Relaxed structures: P-3m1 Pr2O3(0001) on I4/mmm Ca4As2O(001)

5 cells of Pr2O3(0001) on 3 of Ca4As2O(001), with [1-100] along [1-10]; the film is strained by −1.0% and −4.7% in the plane and +3.7% along its normal. The learned potential PET-MAD placed the film on the substrate, for up to three pairs of terminations. DFT then relaxed up to 6 Å on each side of the interface, with the rest of the substrate held and the rest of the film rigid, and the same atoms of each slab alone.

The interface (18 As, 36 Ca, 54 O and 30 Pr atoms), relaxed in r2SCAN+rVV10:
138
Lattice="4.5304 4.5304 0 -9.0607 4.5304 0 0 0 53.76" pbc="T T F"
Ca 0.001 0.004 6.859
Ca -4.529 4.535 6.859
Ca 0.001 4.534 6.859
As -2.268 2.263 7.265
As 2.263 2.263 7.265
As -2.268 6.793 7.265
O -4.531 4.529 9.33
O -0.001 4.529 9.33
O 4.53 4.529 9.33
Ca -0.003 2.265 9.38
Ca -6.798 4.53 9.377
Ca -2.268 4.53 9.377
Ca 2.263 4.53 9.377
Ca -4.533 6.795 9.38
Ca -0.003 6.795 9.38
As -2.265 2.265 11.478
As 2.265 2.265 11.478
As -2.265 6.795 11.478
Ca 0 0 12.007
Ca -4.53 4.53 12.007
Ca 0 4.53 12.007
Ca -2.265 2.265 14.423
Ca 2.265 2.265 14.423
Ca -2.265 6.795 14.423
As 0 0 14.952
As -4.53 4.53 14.952
As 0 4.53 14.952
Ca -4.53 2.265 17.054
O -2.265 2.265 17.054
Ca 0 2.265 17.054
O 2.265 2.265 17.054
Ca -6.795 4.53 17.054
Ca -2.265 4.53 17.054
Ca 2.265 4.53 17.054
Ca -4.53 6.795 17.054
O -2.265 6.795 17.054
As 0 0 19.157
As -4.53 4.53 19.157
As 0 4.53 19.157
Ca -2.265 2.265 19.686
Ca 2.265 2.265 19.686
Ca -2.265 6.795 19.686
Ca 0 0 22.102
Ca -4.53 4.53 22.102
Ca 0 4.53 22.102
As -2.265 2.265 22.631
As 2.265 2.265 22.631
As -2.265 6.795 22.631
Ca -4.527 2.269 24.623
Ca -2.261 4.534 24.623
O 4.528 4.528 24.621
O -4.543 4.548 24.681
O 0.018 4.518 24.682
Ca 0.001 2.244 24.774
Ca -6.817 4.531 24.774
Ca 2.283 4.54 24.751
Ca -4.521 6.813 24.752
As -2.293 2.328 26.772
As -2.203 6.767 26.772
As 2.26 2.259 27.156
Ca -4.419 4.402 27.157
Ca -0.128 4.643 27.157
Ca 4.423 4.423 27.66
O -4.261 4.006 29.357
O -0.524 4.8 29.357
O -1.219 0.971 29.525
O -3.558 7.842 29.524
Pr -2.076 3.146 29.981
Pr -1.384 6.984 29.983
Pr 1.507 4.298 30.368
Pr -4.763 6.039 30.367
Pr 0.662 0.662 30.789
O 2.26 2.26 30.949
O -3.467 1.78 31.695
O -2.751 5.596 31.696
O -0.317 2.948 31.764
O -6.113 4.215 31.765
O 3.903 3.903 32.201
Pr 2.351 2.35 33.432
Pr -4.108 4.015 33.357
Pr -0.515 4.952 33.357
Pr -1.376 1.392 33.479
Pr -3.138 7.685 33.479
O 0.795 0.795 34.082
O 1.569 4.366 34.105
O -4.694 6.099 34.106
O -2.042 3.477 34.167
O -1.053 7.019 34.167
O -1.341 1.377 35.908
O 2.283 2.283 35.908
O -4.059 4.095 35.908
O -0.435 5.001 35.908
O -3.153 7.719 35.908
Pr 0.743 0.742 36.609
Pr -1.976 3.461 36.609
Pr 1.649 4.367 36.609
Pr -4.694 6.179 36.609
Pr -1.069 7.085 36.609
O -3.469 1.965 38.163
O 0.156 2.871 38.163
O -6.187 4.683 38.163
O -2.562 5.589 38.163
O -5.281 8.307 38.163
Pr -1.337 1.381 39.717
Pr 2.287 2.287 39.717
Pr -4.055 4.099 39.717
Pr -0.431 5.005 39.717
Pr -3.149 7.723 39.717
O 0.746 0.745 40.417
O -1.973 3.463 40.417
O 1.652 4.369 40.417
O -4.691 6.181 40.417
O -1.067 7.087 40.417
O -1.326 1.39 42.203
O -4.044 4.109 42.203
O -0.42 5.015 42.203
O -6.762 6.827 42.203
O -3.138 7.733 42.203
Pr 0.756 0.756 42.938
Pr -1.962 3.474 42.938
Pr 1.662 4.38 42.938
Pr -4.68 6.192 42.938
Pr -1.056 7.098 42.938
O -3.438 1.995 44.507
O 0.187 2.901 44.507
O -6.156 4.714 44.507
O -2.532 5.62 44.507
O -5.25 8.338 44.507
Pr -1.284 1.435 46.104
Pr 2.34 2.341 46.104
Pr -4.002 4.153 46.104
Pr -0.378 5.059 46.104
Pr -3.096 7.777 46.104
O 0.804 0.803 46.83
O -1.914 3.521 46.83
O 1.71 4.427 46.83
O -4.632 6.239 46.83
O -1.008 7.145 46.83

The strained slab of P-3m1 Pr2O3(0001) alone (45 O and 30 Pr atoms), relaxed in r2SCAN+rVV10:
75
Lattice="4.5304 4.5304 0 -9.0607 4.5304 0 0 0 30.72" pbc="T T F"
O -1.405 1.311 6.801
O -4.123 4.029 6.8
O -0.499 4.935 6.8
O -6.842 6.747 6.8
O -3.217 7.653 6.801
Pr -2.039 3.395 7.517
Pr 1.585 4.301 7.517
Pr -8.382 5.207 7.517
Pr -4.758 6.113 7.517
Pr -1.133 7.019 7.517
O -3.503 1.932 9.086
O 0.122 2.838 9.087
O -6.22 4.651 9.087
O -2.595 5.555 9.087
O -5.315 8.275 9.087
Pr -1.357 1.359 10.634
Pr -4.075 4.078 10.634
Pr -0.451 4.983 10.634
Pr -6.793 6.796 10.634
Pr -3.169 7.702 10.634
O -1.991 3.443 11.346
O 1.633 4.349 11.346
O -8.333 5.255 11.346
O -4.709 6.162 11.346
O -1.085 7.067 11.346
O -1.342 1.374 13.105
O -4.06 4.092 13.105
O -0.436 4.998 13.105
O -6.778 6.811 13.105
O -3.154 7.717 13.105
Pr -1.976 3.458 13.806
Pr 1.648 4.364 13.806
Pr -8.319 5.27 13.806
Pr -4.694 6.176 13.806
Pr -1.07 7.082 13.806
O -3.469 1.962 15.36
O 0.155 2.868 15.36
O -6.187 4.681 15.36
O -2.563 5.587 15.36
O -5.281 8.305 15.36
Pr -1.338 1.378 16.914
Pr -4.056 4.096 16.914
Pr -0.431 5.002 16.914
Pr -6.774 6.814 16.914
Pr -3.15 7.72 16.914
O -1.973 3.461 17.615
O 1.651 4.367 17.615
O -8.316 5.273 17.615
O -4.691 6.179 17.615
O -1.067 7.085 17.615
O -1.326 1.388 19.4
O -4.045 4.106 19.4
O -0.42 5.012 19.4
O -6.763 6.824 19.4
O -3.138 7.73 19.4
Pr -1.963 3.471 20.136
Pr 1.662 4.378 20.136
Pr -8.305 5.284 20.136
Pr -4.681 6.19 20.136
Pr -1.057 7.096 20.136
O -3.438 1.993 21.704
O 0.186 2.899 21.704
O -6.156 4.711 21.704
O -2.532 5.617 21.704
O -5.25 8.335 21.704
Pr -1.284 1.432 23.301
Pr 2.34 2.339 23.301
Pr -4.003 4.151 23.301
Pr -0.378 5.057 23.301
Pr -3.097 7.775 23.301
O -1.915 3.519 24.027
O 1.71 4.425 24.027
O -8.257 5.331 24.027
O -4.633 6.237 24.027
O -1.009 7.143 24.027
